Relaxed surfaces of TaSc3N4 (P2/c)

Miller indices refer to the conventional cell with roughly a = 5.5 Å, b = 6.3 Å, c = 5.4 Å, beta = 109.3°. A slab's termination, or an adsorbate's site, needn't be the most stable one. Unless it was free, the lattice is the bulk crystal's, which may come from another functional.

A (10-1) slab (24 N, 18 Sc and 6 Ta atoms), relaxed in r2SCAN:
48
Lattice="6.2902 0 0 0 6.2904 0 0 0 26.0885" pbc="T T F"
N 0.759 0.756 7.436
N 4.003 3.987 7.448
N 4.009 0.717 7.485
Sc 2.348 2.336 7.515
Sc 5.51 2.363 7.515
N 0.73 3.997 7.475
Sc 2.373 5.501 7.542
Ta 5.528 5.517 7.668
Ta 0.806 0.764 9.7
Sc 3.915 0.8 9.737
N 2.336 2.327 9.671
N 5.531 2.32 9.669
Sc 0.797 3.895 9.723
Sc 3.905 3.91 9.713
N 2.344 5.502 9.706
N 5.506 5.501 9.676
N 0.792 0.773 11.945
Sc 5.497 2.346 11.921
Sc 2.341 2.359 11.936
N 0.805 3.971 11.927
N 3.88 3.965 11.941
Ta 2.32 5.529 11.885
Sc 5.488 5.506 11.926
N 3.884 0.761 11.971
N 2.366 2.325 14.147
N 2.362 5.529 14.117
N 5.454 5.518 14.143
Sc 0.758 0.784 14.163
Ta 3.925 0.762 14.203
N 5.44 2.319 14.162
Sc 0.749 3.944 14.167
Sc 3.905 3.931 14.152
N 0.74 0.789 16.412
N 3.901 0.788 16.383
Sc 2.34 2.38 16.376
Sc 5.449 2.395 16.366
N 0.715 3.97 16.419
N 3.909 3.963 16.417
Sc 2.33 5.491 16.351
Ta 5.44 5.526 16.389
Ta 0.718 0.773 18.421
Sc 3.872 0.789 18.546
N 2.242 2.303 18.641
N 5.515 2.293 18.613
Sc 0.736 3.927 18.574
Sc 3.898 3.955 18.573
N 2.237 5.573 18.604
N 5.487 5.535 18.652

A (121) slab (40 N, 30 Sc and 10 Ta atoms), relaxed in r2SCAN:
80
Lattice="8.8958 0 0 0.0315 8.9084 0 0 0 23.907" pbc="T T F"
Sc 2.222 1.121 7.542
N 4.462 1.074 7.468
Sc 6.691 1.104 7.534
N 8.892 1.105 7.476
N 6.684 3.456 7.515
N 4.555 5.625 7.492
N 8.8 5.575 7.478
N 6.628 7.722 7.507
N 2.373 7.788 7.492
Sc 0.023 3.332 7.555
N 2.241 3.342 7.561
Sc 4.458 3.307 7.561
Sc 2.273 5.56 7.569
Sc 0.028 7.799 7.572
Ta 6.689 5.549 7.686
Ta 4.469 7.847 7.719
N 6.692 5.552 9.639
N 2.263 1.125 9.687
Ta 4.445 1.094 9.711
N 6.637 1.101 9.676
N 0.066 3.338 9.698
N 4.434 3.314 9.708
N 2.239 5.551 9.693
N 0.031 7.779 9.722
N 4.481 7.776 9.72
Sc 0.022 1.098 9.758
Sc 6.679 3.288 9.781
Ta 2.249 3.365 9.79
Sc 4.431 5.527 9.773
Sc 0.056 5.562 9.77
Sc 2.221 7.771 9.775
Sc 6.741 7.825 9.791
Sc 2.233 1.099 11.942
N 4.45 1.098 11.932
N 2.24 3.301 11.946
Sc 4.468 3.295 11.942
Ta 2.228 5.502 11.911
N 0.03 5.553 11.947
Sc 4.471 7.783 11.908
N 6.732 7.776 11.947
Sc 6.668 1.105 11.965
N 8.896 1.099 11.961
N 6.686 3.301 11.975
Sc 8.903 3.3 11.965
N 4.435 5.532 11.96
Sc 6.696 5.525 11.999
Ta 0.044 7.805 11.996
N 2.241 7.755 11.96
Ta 8.887 1.034 14.117
Sc 4.457 1.111 14.126
Sc 2.218 3.301 14.149
Sc 0.05 5.537 14.132
Sc 4.427 5.482 14.116
Sc 2.216 7.746 14.137
Sc 6.736 7.781 14.134
N 2.175 1.061 14.209
N 6.702 1.085 14.199
N 4.499 3.298 14.231
Ta 6.691 3.305 14.196
N 8.873 3.274 14.22
N 2.24 5.529 14.185
N 6.686 5.532 14.187
N 0.032 7.757 14.214
N 4.475 7.755 14.268
Ta 6.699 5.461 16.188
Ta 4.479 7.758 16.221
Sc 6.678 1.092 16.346
N 8.895 1.057 16.346
Sc 2.244 5.509 16.335
Sc 8.895 7.747 16.338
N 4.452 0.944 16.392
Sc 2.217 1.068 16.352
Sc 0.018 3.278 16.365
N 2.244 3.294 16.431
Sc 4.445 3.295 16.373
N 6.674 3.325 16.439
N 8.795 5.52 16.415
N 4.54 5.585 16.4
N 2.367 7.732 16.429
N 6.613 7.683 16.415
